Relaxed surfaces of AlIn3As4 (I-42m)

Miller indices refer to the conventional cell with roughly a = 6.0 Å, c = 12.0 Å. A slab's termination, or an adsorbate's site, needn't be the most stable one. Unless it was free, the lattice is the bulk crystal's, which may come from another functional.

A (110) slab (3 Al, 12 As and 9 In atoms), relaxed in r2SCAN with the first 8 atoms held:
24
Lattice="7.3374 0 0 -2.4365 6.921 0 0 0 25.0507" pbc="T T F"
As 3.62 2.632 11.41
In 3.669 0 11.52
In -1.218 3.461 11.52
As -1.267 6.093 11.63
Al 0 0 13.64
As -0.008 2.469 13.64
In 2.45 3.461 13.64
As 2.569 6.109 13.64
As -1.4 6.187 6.973
As 3.46 2.746 7.17
In 3.32 0.216 7.747
In 5.8 3.718 7.747
Al 2.492 3.431 9.331
In -2.401 6.896 9.34
As 0.147 2.625 9.404
As 2.473 5.91 9.404
As -1.231 6.068 15.615
In -1.168 3.44 15.847
In 1.268 6.881 15.847
As 3.654 2.608 15.856
In 7.008 0.233 17.441
Al 2.118 3.696 17.385
As 0.001 2.75 18.139
As 2.307 6.007 18.139

A (102) slab (5 Al, 20 As and 15 In atoms), relaxed in r2SCAN:
40
Lattice="5.9966 0 0 0 16.949 0 0 0 23.0146" pbc="T T F"
As 1.436 4.261 6.928
As 1.465 8.63 7.03
As 1.527 12.575 7.043
As 1.286 16.922 7.128
In 2.684 2.1 7.717
In 2.683 6.421 7.689
In 2.685 14.807 7.732
Al 2.679 10.584 7.8
In 0.163 4.248 9.271
In 0.145 8.48 9.34
As 4.55 10.6 9.337
In 0.142 12.708 9.308
Al 0.139 16.938 9.311
As 4.721 2.022 9.364
As 4.698 14.923 9.384
As 4.568 6.352 9.492
As 1.499 0.01 11.405
In 3.109 2.12 11.465
As 1.67 4.344 11.476
Al 3.132 6.353 11.507
As 1.67 8.361 11.539
In 3.109 10.585 11.549
In 3.102 14.827 11.507
As 1.499 12.695 11.609
As 4.568 6.354 13.523
As 4.698 14.731 13.631
As 4.55 2.106 13.678
In 0.145 4.226 13.675
In 0.163 8.458 13.743
As 4.721 10.683 13.65
Al 0.139 12.717 13.703
In 0.142 16.946 13.707
Al 2.679 2.121 15.215
In 2.683 6.285 15.325
In 2.684 10.606 15.297
In 2.685 14.848 15.282
As 1.286 12.733 15.887
As 1.527 0.131 15.972
As 1.465 4.076 15.984
As 1.436 8.445 16.087

A (001) slab (3 Al, 12 As and 9 In atoms), relaxed in r2SCAN:
24
Lattice="5.9966 0 0 0 5.9966 0 0 0 32.3043" pbc="T T F"
In 0 2.998 8.37
As 4.165 1.341 8.614
As 1.832 4.655 8.614
Al 2.998 2.998 10.133
In 0 0 10.15
As 1.573 1.59 11.598
As 4.424 4.407 11.598
In 2.998 0 13.145
In 0 2.998 13.168
As 4.572 1.418 14.718
As 1.425 4.578 14.718
Al 0 0 16.152
In 2.998 2.998 16.152
As 1.425 1.418 17.586
As 4.572 4.578 17.586
In 0 2.998 19.136
In 2.998 0 19.159
As 4.424 1.59 20.707
As 1.573 4.407 20.707
In 0 0 22.154
Al 2.998 2.998 22.172
As 1.832 1.341 23.69
As 4.165 4.655 23.69
In 0 2.998 23.934

A (101) slab (6 Al, 24 As and 18 In atoms), relaxed in r2SCAN with the first 22 atoms held:
48
Lattice="5.9966 0 0 0 13.3936 0 0 0 30.4261" pbc="T T F"
In 0 2.67 11.764
In 2.998 9.366 11.764
As 4.42 0.682 12.532
As 1.421 7.379 12.532
In 2.998 5.347 13.104
In 0 12.044 13.104
As 1.577 3.245 13.816
As 4.575 9.942 13.816
Al 2.998 1.327 14.445
Al 0 8.024 14.445
As 4.575 6.106 15.074
As 1.577 12.803 15.074
In 0 4.004 15.785
In 2.998 10.701 15.785
As 4.42 1.973 16.357
As 1.421 8.669 16.357
In 2.998 6.682 17.126
In 0 13.378 17.126
As 1.421 4.694 17.894
As 4.42 11.391 17.894
In 2.998 2.662 18.466
In 0 9.359 18.466
In 0.433 0.24 7.119
As 2.068 10.776 7.428
As 1.459 5.969 8.185
In 2.662 8.317 8.279
As 4.055 12.2 8.262
Al 0.032 10.801 9.142
As 1.385 2.081 9.523
Al 2.565 4.219 9.476
As 4.739 8.778 9.77
In 2.979 0.086 10.377
In 0.07 6.617 10.367
As 4.421 4.649 10.982
As 1.425 11.429 11.063
As 4.531 7.243 19.095
As 1.585 0.547 19.212
Al 5.924 5.372 19.788
Al 3.07 12.045 19.884
As 1.77 10.03 20.383
As 4.427 3.481 20.591
In 5.646 1.129 20.909
In 3.087 7.827 21.219
As 0.965 6.33 21.877
In 5.684 10.299 21.925
As 4.271 12.555 22.002
In 1.852 3.52 22.134
As 5.224 7.861 22.934
